Relaxed structures from a DFT study of atomic F adsorbed on bare ZrN(100)

They can include metastable forms and reference structures, such as a clean host or a free molecule. Learned potentials proposed many of the starting structures, and made any amorphous part.

A slab (FN52Zr52), relaxed in rev-vdW-DF2 with the first 52 atoms held:
105
Lattice="11.6754 0 0 0 11.6754 0 0 0 24.012" pbc="T T F"
N 0 0 5.003
Zr 2.245 0.449 5.003
N 4.49 0.898 5.003
Zr 6.735 1.348 5.003
N 8.982 1.796 5.003
Zr 11.227 2.245 5.003
N 1.796 2.694 5.003
Zr 4.042 3.144 5.003
N 6.287 3.593 5.003
Zr 8.532 4.042 5.003
N 10.777 4.49 5.003
Zr 1.348 4.939 5.003
N 3.593 5.389 5.003
Zr 5.838 5.838 5.003
N 8.083 6.287 5.003
Zr 10.328 6.735 5.003
N 0.898 7.185 5.003
Zr 3.144 7.634 5.003
N 5.389 8.083 5.003
Zr 7.634 8.532 5.003
N 9.879 8.982 5.003
Zr 0.449 9.43 5.003
N 2.694 9.879 5.003
Zr 4.939 10.328 5.003
N 7.185 10.777 5.003
Zr 9.43 11.227 5.003
Zr 0 0 7.293
N 2.245 0.449 7.293
Zr 4.49 0.898 7.293
N 6.735 1.348 7.293
Zr 8.982 1.796 7.293
N 11.227 2.245 7.293
Zr 1.796 2.694 7.293
N 4.042 3.144 7.293
Zr 6.287 3.593 7.293
N 8.532 4.042 7.293
Zr 10.777 4.49 7.293
N 1.348 4.939 7.293
Zr 3.593 5.389 7.293
N 5.838 5.838 7.293
Zr 8.083 6.287 7.293
N 10.328 6.735 7.293
Zr 0.898 7.185 7.293
N 3.144 7.634 7.293
Zr 5.389 8.083 7.293
N 7.634 8.532 7.293
Zr 9.879 8.982 7.293
N 0.449 9.43 7.293
Zr 2.694 9.879 7.293
N 4.939 10.328 7.293
Zr 7.185 10.777 7.293
N 9.43 11.227 7.293
Zr 2.245 0.447 9.583
N 4.489 0.897 9.613
Zr 6.736 1.347 9.582
N 8.982 1.797 9.613
Zr 11.227 2.248 9.583
N 1.795 2.704 9.62
Zr 4.041 3.143 9.584
N 6.286 3.594 9.613
Zr 8.532 4.043 9.584
N 10.78 4.493 9.619
Zr 1.343 4.963 9.58
N 3.59 5.391 9.619
Zr 5.835 5.838 9.583
N 8.092 6.288 9.62
Zr 10.351 6.74 9.58
Zr 3.12 7.63 9.58
N 5.379 8.082 9.62
Zr 7.636 8.532 9.583
N 9.882 8.979 9.619
Zr 0.453 9.407 9.58
N 2.692 9.877 9.619
Zr 4.94 10.327 9.584
N 7.186 10.776 9.613
Zr 9.431 11.227 9.584
N 0.002 11.666 9.62
N 0.898 7.185 9.66
Zr 11.674 0.008 11.779
Zr 4.489 0.899 11.78
Zr 8.982 1.795 11.78
Zr 1.797 2.686 11.779
Zr 6.288 3.594 11.78
Zr 10.775 4.485 11.781
Zr 3.598 5.386 11.781
Zr 8.075 6.286 11.779
Zr 5.397 8.084 11.779
Zr 9.874 8.984 11.781
Zr 2.697 9.884 11.781
Zr 7.184 10.776 11.78
N 2.245 0.447 11.919
N 6.736 1.347 11.915
N 11.226 2.248 11.919
N 4.041 3.143 11.916
N 8.531 4.042 11.916
N 1.349 4.935 11.876
N 5.835 5.838 11.919
N 10.323 6.734 11.876
N 3.149 7.636 11.876
N 7.637 8.532 11.919
N 0.447 9.435 11.876
N 4.941 10.328 11.916
N 9.431 11.227 11.916
Zr 0.898 7.185 12.059
F 0.899 7.185 14.035

A slab (FN52Zr52), relaxed in vdW-DF2 with the first 52 atoms held:
105
Lattice="11.9497 0 0 0 11.9497 0 0 0 24.576" pbc="T T F"
N 0 0 5.12
Zr 2.298 0.46 5.12
N 4.596 0.92 5.12
Zr 6.894 1.379 5.12
N 9.192 1.838 5.12
Zr 11.49 2.298 5.12
N 1.838 2.758 5.12
Zr 4.137 3.217 5.12
N 6.435 3.677 5.12
Zr 8.733 4.137 5.12
N 11.03 4.596 5.12
Zr 1.379 5.056 5.12
N 3.677 5.515 5.12
Zr 5.975 5.975 5.12
N 8.273 6.435 5.12
Zr 10.571 6.894 5.12
N 0.92 7.353 5.12
Zr 3.217 7.813 5.12
N 5.515 8.273 5.12
Zr 7.813 8.733 5.12
N 10.111 9.192 5.12
Zr 0.46 9.651 5.12
N 2.758 10.111 5.12
Zr 5.056 10.571 5.12
N 7.353 11.03 5.12
Zr 9.651 11.49 5.12
Zr 0 0 7.464
N 2.298 0.46 7.464
Zr 4.596 0.92 7.464
N 6.894 1.379 7.464
Zr 9.192 1.838 7.464
N 11.49 2.298 7.464
Zr 1.838 2.758 7.464
N 4.137 3.217 7.464
Zr 6.435 3.677 7.464
N 8.733 4.137 7.464
Zr 11.03 4.596 7.464
N 1.379 5.056 7.464
Zr 3.677 5.515 7.464
N 5.975 5.975 7.464
Zr 8.273 6.435 7.464
N 10.571 6.894 7.464
Zr 0.92 7.353 7.464
N 3.217 7.813 7.464
Zr 5.515 8.273 7.464
N 7.813 8.733 7.464
Zr 10.111 9.192 7.464
N 0.46 9.651 7.464
Zr 2.758 10.111 7.464
N 5.056 10.571 7.464
Zr 7.353 11.03 7.464
N 9.651 11.49 7.464
Zr 2.298 0.457 9.813
Zr 6.894 1.379 9.812
Zr 11.491 2.301 9.813
Zr 4.136 3.216 9.814
Zr 8.732 4.137 9.814
Zr 1.374 5.085 9.811
Zr 5.972 5.975 9.813
Zr 10.6 6.899 9.811
Zr 3.188 7.808 9.811
Zr 7.816 8.732 9.813
Zr 0.465 9.622 9.811
Zr 5.056 10.57 9.814
Zr 9.652 11.491 9.814
N 4.595 0.918 9.855
N 9.193 1.839 9.855
N 1.837 2.77 9.866
N 6.434 3.678 9.855
N 11.034 4.599 9.863
N 3.674 5.518 9.863
N 8.285 6.436 9.866
N 0.919 7.354 9.896
N 5.503 8.271 9.866
N 10.114 9.189 9.863
N 2.755 10.108 9.863
N 7.355 11.029 9.855
N 0.002 11.937 9.866
Zr 11.948 0.012 12.071
Zr 4.594 0.924 12.073
Zr 9.194 1.834 12.073
Zr 1.84 2.745 12.071
Zr 6.439 3.679 12.073
Zr 11.027 4.587 12.071
N 1.381 5.059 12.142
Zr 3.686 5.512 12.072
Zr 8.261 6.433 12.071
N 10.575 6.892 12.142
N 3.214 7.815 12.142
Zr 5.528 8.275 12.071
Zr 10.102 9.196 12.071
N 0.458 9.648 12.142
Zr 2.761 10.12 12.072
Zr 7.349 11.029 12.073
N 2.298 0.458 12.191
N 6.894 1.379 12.182
N 11.49 2.3 12.191
N 4.137 3.219 12.185
N 8.734 4.136 12.185
N 5.973 5.975 12.191
N 7.816 8.733 12.191
N 5.054 10.571 12.185
N 9.651 11.489 12.185
Zr 0.919 7.354 12.383
F 0.92 7.354 14.382

A slab (FN52Zr52), relaxed in RPBE with the first 52 atoms held:
105
Lattice="11.7758 0 0 0 11.7758 0 0 0 24.2184" pbc="T T F"
N 0 0 5.045
Zr 2.264 0.453 5.045
N 4.529 0.906 5.045
Zr 6.793 1.359 5.045
N 9.059 1.811 5.045
Zr 11.323 2.264 5.045
N 1.811 2.717 5.045
Zr 4.077 3.171 5.045
N 6.341 3.624 5.045
Zr 8.606 4.077 5.045
N 10.87 4.529 5.045
Zr 1.359 4.982 5.045
N 3.624 5.435 5.045
Zr 5.888 5.888 5.045
N 8.152 6.341 5.045
Zr 10.417 6.793 5.045
N 0.906 7.246 5.045
Zr 3.171 7.699 5.045
N 5.435 8.152 5.045
Zr 7.699 8.606 5.045
N 9.964 9.059 5.045
Zr 0.453 9.511 5.045
N 2.717 9.964 5.045
Zr 4.982 10.417 5.045
N 7.246 10.87 5.045
Zr 9.511 11.323 5.045
Zr 0 0 7.355
N 2.264 0.453 7.355
Zr 4.529 0.906 7.355
N 6.793 1.359 7.355
Zr 9.059 1.811 7.355
N 11.323 2.264 7.355
Zr 1.811 2.717 7.355
N 4.077 3.171 7.355
Zr 6.341 3.624 7.355
N 8.606 4.077 7.355
Zr 10.87 4.529 7.355
N 1.359 4.982 7.355
Zr 3.624 5.435 7.355
N 5.888 5.888 7.355
Zr 8.152 6.341 7.355
N 10.417 6.793 7.355
Zr 0.906 7.246 7.355
N 3.171 7.699 7.355
Zr 5.435 8.152 7.355
N 7.699 8.606 7.355
Zr 9.964 9.059 7.355
N 0.453 9.511 7.355
Zr 2.717 9.964 7.355
N 4.982 10.417 7.355
Zr 7.246 10.87 7.355
N 9.511 11.323 7.355
Zr 2.264 0.45 9.669
N 4.528 0.905 9.69
Zr 6.794 1.359 9.668
N 9.059 1.813 9.69
Zr 11.323 2.268 9.669
N 1.81 2.728 9.698
Zr 4.075 3.17 9.669
N 6.34 3.625 9.69
Zr 8.605 4.078 9.669
N 10.873 4.533 9.698
Zr 1.354 5.008 9.667
N 3.62 5.438 9.698
Zr 5.885 5.888 9.669
N 8.163 6.343 9.698
Zr 10.444 6.798 9.667
N 0.906 7.247 9.74
Zr 3.144 7.695 9.667
N 5.425 8.151 9.698
Zr 7.703 8.605 9.669
N 9.968 9.055 9.698
Zr 0.457 9.485 9.667
N 2.714 9.96 9.698
Zr 4.982 10.416 9.669
N 7.248 10.869 9.69
Zr 9.513 11.323 9.669
N 0.002 11.765 9.698
Zr 11.774 0.009 11.867
Zr 4.528 0.908 11.869
Zr 9.059 1.809 11.869
Zr 1.813 2.708 11.867
Zr 6.343 3.624 11.869
Zr 10.866 4.521 11.872
Zr 3.631 5.431 11.872
Zr 8.143 6.339 11.867
Zr 5.444 8.154 11.867
Zr 9.956 9.062 11.872
Zr 2.721 9.972 11.872
Zr 7.244 10.869 11.869
N 2.265 0.451 12.034
N 6.794 1.359 12.03
N 11.323 2.267 12.034
N 4.076 3.17 12.03
N 8.605 4.076 12.03
N 1.361 4.976 11.987
N 5.886 5.888 12.034
N 10.412 6.791 11.987
N 3.176 7.702 11.987
N 7.702 8.606 12.034
N 0.451 9.517 11.987
N 4.983 10.417 12.03
N 9.511 11.323 12.03
Zr 0.906 7.247 12.173
F 0.906 7.247 14.165
